Relaxed structures: P4mm BaTiO3(110) on Fm-3m PbS(100)

3 cells of BaTiO3(110) on 4 of PbS(100), with [001] along [011]; the film is strained by +4.1% and −0.3% in the plane and −0.8% along its normal. The learned potential PET-MAD placed the film on the substrate, for up to three pairs of terminations. DFT then relaxed up to 6 Å on each side of the interface, with the rest of the substrate held and the rest of the film rigid, and the same atoms of each slab alone.

The interface (21 Ba, 63 O, 32 Pb, 32 S and 21 Ti atoms), relaxed in r2SCAN+rVV10:
169
Lattice="4.2033 0 0 0 16.8133 0 0 0 56" pbc="T T F"
S 0.006 0.008 6.929
Pb 2.106 2.104 6.883
S 0.006 4.211 6.929
Pb 2.106 6.307 6.883
S 0.006 8.414 6.929
Pb 2.106 10.51 6.883
S 0.006 12.618 6.929
Pb 2.106 14.714 6.883
S 2.107 2.099 9.66
Pb 0.003 4.201 9.704
S 2.107 6.302 9.66
Pb 0.003 8.404 9.704
S 2.107 10.505 9.66
Pb 0.003 12.607 9.704
S 2.107 14.708 9.66
Pb 0.003 16.811 9.704
S 0 0 12.813
Pb 2.102 2.102 12.813
S 0 4.203 12.813
Pb 2.102 6.305 12.813
S 0 8.407 12.813
Pb 2.102 10.508 12.813
S 0 12.61 12.813
Pb 2.102 14.712 12.813
Pb 0 0 15.785
S 2.102 2.102 15.785
Pb 0 4.203 15.785
S 2.102 6.305 15.785
Pb 0 8.407 15.785
S 2.102 10.508 15.785
Pb 0 12.61 15.785
S 2.102 14.712 15.785
S 0 0 18.758
Pb 2.102 2.102 18.758
S 0 4.203 18.758
Pb 2.102 6.305 18.758
S 0 8.407 18.758
Pb 2.102 10.508 18.758
S 0 12.61 18.758
Pb 2.102 14.712 18.758
Pb 0 0 21.73
S 2.102 2.102 21.73
Pb 0 4.203 21.73
S 2.102 6.305 21.73
Pb 0 8.407 21.73
S 2.102 10.508 21.73
Pb 0 12.61 21.73
S 2.102 14.712 21.73
S 0.008 4.195 24.647
S 0.01 0.016 24.705
S 0.006 8.4 24.745
Pb 2.11 10.455 24.732
Pb 2.114 14.732 24.7
Pb 2.112 2.144 24.763
Pb 2.108 6.299 24.826
S 0.008 12.61 24.866
S 2.11 14.639 27.503
Pb 0.032 16.711 27.545
S 2.099 10.569 27.567
Pb 0.023 12.736 27.577
Pb 0.015 4.143 27.726
Pb 4.2 8.606 27.749
S 2.102 6.253 27.814
S 2.105 1.913 27.908
O 4.191 9.635 30
O 0.031 15.541 30.048
O 0.006 4.224 30.06
Ba 2.204 0.116 30.894
Ba 2.224 11.199 30.867
Ba 2.203 5.668 30.962
O 2.04 14.044 31.251
Ti 0.223 14.311 31.315
O 2.039 2.867 31.372
Ti 0.23 3.053 31.416
O 2.046 8.43 31.383
Ti 0.225 8.613 31.443
O 4.184 1.344 32.431
O 4.187 12.554 32.411
O 4.181 6.922 32.452
O 0.038 9.861 32.735
O 0.069 15.436 32.739
O 0.051 4.23 32.772
Ti 0.233 11.437 33.941
Ti 0.24 0.185 33.968
O 2.037 0.155 33.962
Ti 0.238 5.796 33.999
O 2.035 5.761 33.991
O 2.034 11.374 33.955
Ba 2.251 14.163 33.996
Ba 2.252 2.951 34.051
Ba 2.249 8.582 34.066
O 0.049 1.577 35.336
O 0.042 7.178 35.346
O 0.042 12.793 35.328
O 0.025 4.375 35.433
O 0.03 9.969 35.424
O 0.025 15.586 35.419
Ba 2.247 0.19 36.779
Ti 0.226 2.993 36.78
O 2.05 2.993 36.78
Ba 2.247 5.795 36.779
Ti 0.226 8.597 36.78
O 2.05 8.598 36.78
Ba 2.247 11.399 36.779
Ti 0.226 14.202 36.78
O 2.05 14.202 36.78
O 0.035 1.591 38.172
O 0.036 4.394 38.175
O 0.035 7.196 38.172
O 0.036 9.998 38.175
O 0.035 12.8 38.172
O 0.036 15.602 38.175
Ti 0.226 0.191 39.568
O 2.05 0.191 39.568
Ba 2.247 2.993 39.568
Ti 0.226 5.795 39.568
O 2.05 5.795 39.568
Ba 2.247 8.597 39.568
Ti 0.226 11.399 39.568
O 2.05 11.4 39.568
Ba 2.247 14.201 39.568
O 0.036 1.591 40.964
O 0.035 4.393 40.961
O 0.036 7.196 40.964
O 0.035 9.998 40.961
O 0.036 12.8 40.964
O 0.035 15.602 40.961
Ba 2.247 0.19 42.356
Ti 0.226 2.993 42.357
O 2.05 2.993 42.357
Ba 2.247 5.795 42.356
Ti 0.226 8.597 42.357
O 2.05 8.598 42.357
Ba 2.247 11.399 42.356
Ti 0.226 14.202 42.357
O 2.05 14.202 42.357
O 0.035 1.591 43.749
O 0.035 7.196 43.749
O 0.035 12.8 43.749
O 0.036 4.394 43.752
O 0.036 9.998 43.752
O 0.036 15.602 43.752
Ba 2.257 2.992 45.116
Ba 2.257 8.596 45.116
Ba 2.257 14.2 45.116
Ti 0.237 0.239 45.166
O 2.042 0.2 45.17
Ti 0.237 5.844 45.166
O 2.042 5.804 45.17
Ti 0.237 11.448 45.166
O 2.042 11.409 45.17
O 0.054 4.298 46.41
O 0.054 9.903 46.41
O 0.054 15.507 46.41
O 4.194 1.403 46.666
O 4.194 7.007 46.666
O 4.194 12.612 46.666
Ti 0.22 3.145 47.807
Ti 0.22 8.75 47.807
Ti 0.22 14.354 47.807
O 2.057 2.861 47.876
O 2.057 8.466 47.876
O 2.057 14.07 47.876
Ba 2.237 0.108 48.12
Ba 2.237 5.713 48.12
Ba 2.237 11.317 48.12
O 0.033 4.324 49.09
O 0.033 9.929 49.09
O 0.033 15.533 49.09

The strained slab of P4mm BaTiO3(110) alone (21 Ba, 63 O and 21 Ti atoms), relaxed in r2SCAN+rVV10:
105
Lattice="4.2033 0 0 0 16.8133 0 0 0 33.6" pbc="T T F"
O 0.038 4.298 7.296
O 0.038 9.902 7.296
O 0.038 15.507 7.296
Ba 2.228 0.069 8.257
Ba 2.228 5.674 8.258
Ba 2.228 11.278 8.257
O 2.064 2.837 8.508
O 2.064 8.441 8.508
O 2.064 14.046 8.508
Ti 0.219 3.109 8.566
Ti 0.219 8.713 8.567
Ti 0.219 14.318 8.567
O 0.004 1.347 9.676
O 0.004 6.952 9.676
O 0.004 12.556 9.676
O 0.068 4.243 9.977
O 0.068 9.847 9.977
O 0.068 15.451 9.977
Ti 0.243 0.214 11.2
O 2.053 0.159 11.186
Ti 0.243 5.819 11.2
O 2.053 5.763 11.186
Ti 0.243 11.423 11.2
O 2.053 11.368 11.186
Ba 2.255 2.962 11.251
Ba 2.255 8.567 11.252
Ba 2.255 14.171 11.252
O 0.055 1.579 12.565
O 0.055 7.183 12.565
O 0.055 12.788 12.565
O 0.035 4.373 12.652
O 0.035 9.978 12.652
O 0.035 15.582 12.652
Ba 2.256 0.196 14.005
Ti 0.235 2.999 14.006
O 2.059 2.999 14.006
Ba 2.256 5.801 14.005
Ti 0.235 8.603 14.006
O 2.059 8.604 14.006
Ba 2.256 11.405 14.005
Ti 0.235 14.208 14.006
O 2.059 14.208 14.006
O 0.044 1.597 15.398
O 0.045 4.4 15.401
O 0.044 7.202 15.398
O 0.045 10.004 15.401
O 0.044 12.806 15.398
O 0.045 15.608 15.401
Ti 0.235 0.197 16.794
O 2.059 0.197 16.794
Ba 2.256 2.999 16.794
Ti 0.235 5.801 16.794
O 2.059 5.801 16.794
Ba 2.256 8.603 16.794
Ti 0.235 11.406 16.794
O 2.059 11.406 16.794
Ba 2.256 14.207 16.794
O 0.045 1.597 18.19
O 0.044 4.399 18.187
O 0.045 7.202 18.19
O 0.044 10.004 18.187
O 0.045 12.806 18.19
O 0.044 15.608 18.187
Ba 2.256 0.196 19.582
Ti 0.235 2.999 19.583
O 2.059 2.999 19.583
Ba 2.256 5.801 19.582
Ti 0.235 8.603 19.583
O 2.059 8.604 19.583
Ba 2.256 11.405 19.582
Ti 0.235 14.208 19.583
O 2.059 14.208 19.583
O 0.044 1.597 20.975
O 0.045 4.4 20.978
O 0.044 7.202 20.975
O 0.045 10.004 20.978
O 0.044 12.806 20.975
O 0.045 15.608 20.978
Ba 2.266 2.998 22.342
Ba 2.266 8.602 22.342
Ba 2.266 14.206 22.342
Ti 0.246 0.245 22.392
O 2.051 0.206 22.397
Ti 0.246 5.85 22.392
O 2.051 5.81 22.397
O 2.051 11.415 22.397
Ti 0.246 11.454 22.392
O 0.062 4.305 23.637
O 0.062 9.909 23.637
O 0.062 15.514 23.637
O 4.203 1.409 23.892
O 4.203 7.013 23.892
O 4.203 12.618 23.892
Ti 0.229 3.151 25.033
Ti 0.229 8.756 25.033
Ti 0.229 14.36 25.033
O 2.066 2.867 25.102
O 2.066 8.472 25.102
O 2.066 14.076 25.102
Ba 2.246 0.115 25.346
Ba 2.246 5.719 25.346
Ba 2.246 11.323 25.346
O 0.042 4.33 26.316
O 0.042 9.935 26.316
O 0.042 15.539 26.316
